Relaxed structures from a DFT study of the aqueous cleavage of the Si-O bond of Si(OH)3-OB(OH)3⁻ (a cluster model of borosilicate glass) by HF; 3 further explicit waters

They can include metastable forms and fragments. Learned potentials proposed many of the starting structures.

The reactants' complex (1 B, 1 F, 13 H, 10 O and 1 Si atoms, charge -1, singlet), relaxed in B3LYP-D4 in a continuum of water:
26
pbc="F F F"
O -1.267 0.611 -2.398
B -0.565 -0.139 -1.39
O 0.983 0.238 -1.555
O -0.664 -1.567 -1.61
O -0.942 0.223 -0.046
Si -0.871 -0.413 1.442
O -2.299 -1.074 1.892
O -0.596 0.793 2.524
O 0.288 -1.573 1.532
F 2.366 -0.601 0.335
O -2.828 -2.639 -0.307
O 1.275 2.787 -0.86
O 1.892 1.657 1.576
H -1.345 1.545 -2.158
H 1.573 -0.172 -0.818
H -0.562 -1.794 -2.545
H -2.644 -1.699 1.208
H 0.266 1.241 2.367
H 1.15 -1.316 1.102
H 2.204 0.803 1.168
H -2.061 -2.319 -0.846
H 1.553 2.545 0.057
H 1.102 1.226 -1.429
H 2.032 3.258 -1.241
H 2.61 1.957 2.154
H -2.65 -3.579 -0.152

The products' complex (1 B, 1 F, 13 H, 10 O and 1 Si atoms, charge -1, singlet), relaxed in B3LYP-D4 in a continuum of water:
26
pbc="F F F"
O -0.315 -0.565 2.493
B 0.328 -0.437 1.161
O 1.709 -0.989 1.179
O -0.472 -1.206 0.2
O 0.401 0.967 0.724
Si 2.345 0.139 -2.179
O 1.876 1.444 -1.342
O 1.308 -0.286 -3.361
O 2.749 -1.103 -1.216
F 3.674 0.559 -2.993
O -2.888 0.217 2.438
O -2.209 2.002 0.473
O -1.137 -0.613 -2.323
H 0.166 -0.06 3.164
H 2.279 -0.503 1.791
H -0.569 -2.13 0.467
H 1.288 1.289 -0.526
H 0.369 -0.445 -3.062
H 2.39 -1.083 -0.272
H -1.636 -1.368 -2.67
H -0.491 1.368 0.632
H -1.951 -0.121 2.49
H -2.568 1.405 1.177
H -2.31 2.898 0.827
H -0.926 -0.85 -1.378
H -3.409 -0.53 2.108

An intermediate (1 B, 1 F, 13 H, 10 O and 1 Si atoms, charge -1, singlet), relaxed in B3LYP-D4 in a continuum of water:
26
pbc="F F F"
O -0.586 -2.234 -0.029
B -0.053 -1.272 0.937
O -0.963 -0.956 2.034
O 1.218 -1.736 1.483
O 0.189 0.005 0.127
Si 1.616 0.866 -0.778
O 1.162 2.216 0.125
O 0.873 0.598 -2.242
O 2.689 -0.231 -0.159
F 2.868 1.729 -1.547
O -0.006 1.683 2.667
O -2.229 1.041 -0.564
O -1.47 -0.998 -2.24
H -0.913 -3.036 0.401
H -1.863 -0.803 1.712
H 1.386 -1.344 2.353
H 1.695 3.003 -0.061
H 0.073 0.032 -2.245
H 2.285 -0.883 0.464
H -1.769 -1.574 -2.958
H -0.67 0.467 -0.041
H -0.369 0.783 2.52
H -2.159 1.919 -0.967
H -2.199 0.409 -1.318
H -1.219 -1.589 -1.482
H 0.413 1.904 1.808

An intermediate (1 B, 1 F, 13 H, 10 O and 1 Si atoms, charge -1, singlet), relaxed in B3LYP-D4 in a continuum of water:
26
pbc="F F F"
O 1.296 -0.156 1.128
B -0.14 -0.999 1.183
O 0.272 -2.388 1.132
O -0.735 -0.617 2.431
O -0.845 -0.663 -0.003
Si -1.535 0.705 -0.622
O -0.725 0.419 -2.161
O -3.047 0.645 -1.354
O -0.773 2.216 -0.404
F -2.331 1.044 0.928
O 1.872 -0.163 -1.476
O 0.772 2.364 1.816
O 1.786 -2.914 -1.081
H 1.186 0.786 1.45
H 0.68 -2.672 1.962
H 0.173 2.454 1.03
H -0.987 1.012 -2.879
H 1.6 -0.099 0.17
H -0.166 2.426 -1.129
H 0.972 0.071 -1.82
H 1.893 -1.148 -1.499
H -1.396 0.073 2.245
H -3.769 0.812 -0.732
H 1.496 2.989 1.66
H 1.223 -2.79 -0.274
H 1.23 -3.407 -1.702

An intermediate (1 B, 1 F, 13 H, 10 O and 1 Si atoms, charge -1, singlet), relaxed in B3LYP-D4 in a continuum of water:
26
pbc="F F F"
O 0.401 -0.532 1.511
B 1.24 -0.202 0.33
O 2 -1.377 -0.153
O 2.146 0.869 0.812
O 0.439 0.239 -0.821
Si -1.008 0.936 -1.07
O -2.374 0.003 -0.776
O -1.164 1.394 0.835
O -1.144 2.585 -1.285
F -1.037 0.622 -2.742
O -1.608 -2.383 0.62
O 0.802 3.125 1.43
O 0.325 -3.222 -1.181
H -0.18 -1.295 1.316
H 2.56 -1.73 0.553
H 1.384 2.332 1.262
H -2.729 -0.401 -1.582
H -0.69 0.643 1.319
H -1.142 2.852 -2.216
H -1.979 -1.596 0.169
H -0.993 -2.773 -0.044
H 2.766 1.112 0.11
H -0.597 2.182 1.06
H 0.889 3.31 2.377
H 0.997 -2.586 -0.812
H 0.693 -4.104 -1.022
